Relaxed crystal structures

Li3Cr3TiO8 (R-3m), relaxed in r2SCAN:
{"group": "R-3m", "cell": {"a": 5.808, "c": 14.551}, "sites": [["Li", "9d", 0.5, 0, 0.5], ["Cr", "9e", 0.5, 0, 0], ["Ti", "3a", 0, 0, 0], ["O", "6c", 0, 0, 0.2586], ["O", "18h", 0.1626, 0.8374, 0.0727]]}

Cs2Li3CrTe4 (Ibam), relaxed in r2SCAN:
{"group": "Ibam", "cell": {"a": 15.315, "b": 13.194, "c": 6.547}, "sites": [["Cr", "4a", 0, 0, 0.25], ["Li", "4b", 0.5, 0, 0.25], ["Li", "8g", 0, 0.2598, 0.25], ["Te", "8j", 0.0956, 0.1123, 0], ["Te", "8j", 0.1049, 0.6302, 0], ["Cs", "8j", 0.2393, 0.376, 0]]}

Cs2Li2MgCrTe4 (C2/m), relaxed in r2SCAN:
{"group": "C2/m", "cell": {"a": 20.328, "b": 6.606, "c": 13.165, "beta": 130.12}, "sites": [["Cs", "4i", 0.2468, 0, 0.8712], ["Cs", "4i", 0.2517, 0, 0.3769], ["Li", "8j", 0.0003, 0.2481, 0.7483], ["Mg", "4g", 0, 0.2502, 0], ["Cr", "4h", 0, 0.2667, 0.5], ["Te", "4i", 0.0941, 0, 0.4792], ["Te", "4i", 0.1018, 0, 0.9786], ["Te", "4i", 0.3979, 0, 0.2755], ["Te", "4i", 0.3985, 0, 0.7746]]}

Cs2Li3CrTe4 (P21/m), relaxed in r2SCAN:
{"group": "P2_1/m", "cell": {"a": 10.959, "b": 6.803, "c": 9.087, "beta": 108.53}, "sites": [["Cr", "2a", 0, 0, 0], ["Te", "2e", 0.0748, 0.75, 0.2582], ["Te", "2e", 0.2169, 0.25, 0.1275], ["Te", "2e", 0.8633, 0.25, 0.1515], ["Te", "2e", 0.5233, 0.75, 0.1885], ["Li", "4f", 0.3455, 0.019, 0.9692], ["Li", "2e", 0.2687, 0.75, 0.1549], ["Cs", "2e", 0.1437, 0.25, 0.5056], ["Cs", "2e", 0.5818, 0.25, 0.3931]]}

Rb3Li2CrTe4 (P21/m), relaxed in r2SCAN:
{"group": "P2_1/m", "cell": {"a": 11.399, "b": 6.981, "c": 10.618, "beta": 128.1}, "sites": [["Cr", "2a", 0, 0, 0], ["Te", "2e", 0.2094, 0.75, 0.2566], ["Te", "2e", 0.225, 0.25, 0.0848], ["Te", "2e", 0.947, 0.25, 0.1901], ["Te", "2e", 0.5836, 0.75, 0.1549], ["Li", "4f", 0.3231, 0.9674, 0.9887], ["Rb", "2e", 0.3567, 0.25, 0.4764], ["Rb", "2e", 0.6253, 0.25, 0.2898], ["Rb", "2e", 0.9637, 0.75, 0.346]]}

CsLi4CrTe4 (Imma), relaxed in r2SCAN:
{"group": "Imma", "cell": {"a": 10.692, "b": 6.631, "c": 16.954}, "sites": [["Cr", "4a", 0, 0, 0], ["Te", "4e", 0, 0.25, 0.8662], ["Te", "8i", 0.1865, 0.25, 0.0697], ["Te", "4e", 0, 0.25, 0.6016], ["Li", "8f", 0.3692, 0, 0], ["Li", "8i", 0.2372, 0.25, 0.8999], ["Cs", "4e", 0, 0.25, 0.2677]]}

Cs2Li3CrO4 (Ibam), relaxed in r2SCAN:
{"group": "Ibam", "cell": {"a": 11.999, "b": 10.124, "c": 5.171}, "sites": [["Cr", "4a", 0, 0, 0.25], ["Li", "4b", 0.5, 0, 0.25], ["Li", "8g", 0, 0.2716, 0.25], ["O", "8j", 0.0694, 0.1028, 0], ["O", "8j", 0.0747, 0.6306, 0], ["Cs", "8j", 0.2209, 0.3742, 0]]}

Cs2Li3CrTe4 (P21/m), relaxed in r2SCAN:
{"group": "P2_1/m", "cell": {"a": 10.682, "b": 6.81, "c": 9.494, "beta": 107.22}, "sites": [["Cr", "2a", 0, 0, 0], ["Te", "2e", 0.0767, 0.75, 0.2465], ["Te", "2e", 0.8484, 0.25, 0.1307], ["Te", "2e", 0.2154, 0.25, 0.1337], ["Te", "2e", 0.5694, 0.75, 0.1912], ["Li", "4f", 0.6377, 0.0221, 0.9758], ["Li", "2e", 0.8168, 0.75, 0.1556], ["Cs", "2e", 0.1205, 0.25, 0.4654], ["Cs", "2e", 0.6016, 0.25, 0.3923]]}
